Relaxed structures: Ir(111) on MgO(110) (rock salt structure)

The metal film is strained to fit the substrate, and the learned potential PET-MAD placed it. DFT then relaxed the substrate's upper half and the film's two nearest planes, with the rest of the film rigid.

The substrate's slab alone (30 Mg and 30 O atoms), relaxed in r2SCAN+rVV10:
60
Lattice="2.9665 4.1952 0 -8.8994 8.3904 0 0 0 27.3093" pbc="T T F"
O -0.003 2.1 5.5
O -5.936 6.295 5.5
O -2.969 6.295 5.5
O -0.003 6.295 5.5
O -5.936 10.49 5.5
Mg -2.969 4.195 5.569
Mg -0.002 4.195 5.569
Mg 2.964 4.195 5.569
Mg -5.935 8.39 5.569
Mg -2.969 8.39 5.569
Mg -1.484 2.097 6.87
Mg 1.482 2.097 6.87
O -1.485 4.196 6.916
O 1.481 4.196 6.916
Mg -4.451 6.293 6.87
Mg -1.484 6.293 6.87
O -7.418 8.391 6.916
O -4.451 8.391 6.916
O -1.485 8.391 6.916
Mg -4.451 10.488 6.87
Mg 0 0 8.44
O 0 2.098 8.44
Mg -2.966 4.195 8.44
Mg 0 4.195 8.44
O -5.933 6.293 8.44
O -2.966 6.293 8.44
O 0 6.293 8.44
Mg -5.933 8.39 8.44
Mg -2.966 8.39 8.44
O -5.933 10.488 8.44
Mg -1.484 2.098 9.87
Mg 1.482 2.098 9.87
O -1.484 4.195 9.888
O 1.482 4.195 9.888
Mg -4.451 6.293 9.87
Mg -1.484 6.293 9.87
O -7.417 8.39 9.888
O -4.451 8.39 9.888
O -1.484 8.39 9.888
Mg -4.451 10.488 9.87
O -0.002 2.098 11.402
O -5.935 6.293 11.402
O -2.968 6.293 11.402
O -0.002 6.293 11.402
O -5.935 10.488 11.402
Mg -2.968 4.195 11.456
Mg -0.002 4.195 11.456
Mg 2.965 4.195 11.456
Mg -5.935 8.39 11.456
Mg -2.968 8.39 11.456
Mg -1.485 2.098 12.739
Mg 1.481 2.098 12.739
Mg -4.452 6.293 12.739
Mg -1.485 6.293 12.739
Mg -4.452 10.488 12.739
O -1.485 4.195 12.82
O 1.481 4.195 12.82
O -7.418 8.39 12.82
O -4.452 8.39 12.82
O -1.485 8.39 12.82

The strained film alone (40 Ir atoms), relaxed in r2SCAN+rVV10:
40
Lattice="2.9665 4.1952 0 -8.8994 8.3904 0 0 0 27.3093" pbc="T T F"
Ir 0.017 0.024 15.141
Ir 1.5 2.122 15.141
Ir -1.17 2.541 15.141
Ir 0.313 4.639 15.141
Ir -2.357 5.059 15.141
Ir -5.026 5.478 15.141
Ir -0.873 7.156 15.141
Ir -3.543 7.576 15.141
Ir -6.213 7.995 15.141
Ir -4.73 10.093 15.141
Ir 0.055 1.581 17.327
Ir 1.538 3.679 17.327
Ir -1.132 4.098 17.327
Ir -3.802 4.518 17.327
Ir 0.352 6.196 17.327
Ir -2.318 6.615 17.327
Ir -4.988 7.035 17.327
Ir -7.658 7.454 17.327
Ir -3.505 9.132 17.327
Ir -6.175 9.552 17.327
Ir 0.115 3.13 19.519
Ir -2.555 3.55 19.519
Ir 1.598 5.228 19.519
Ir -1.071 5.647 19.519
Ir -3.741 6.067 19.519
Ir -6.411 6.486 19.519
Ir -2.258 8.164 19.519
Ir -4.928 8.584 19.519
Ir -7.598 9.003 19.519
Ir -6.114 11.101 19.519
Ir 1.401 2.151 21.732
Ir -1.269 2.571 21.732
Ir 2.884 4.249 21.732
Ir 0.214 4.668 21.732
Ir -2.456 5.088 21.732
Ir -5.126 5.507 21.732
Ir -0.973 7.185 21.732
Ir -3.642 7.605 21.732
Ir -6.312 8.024 21.732
Ir -4.829 10.122 21.732
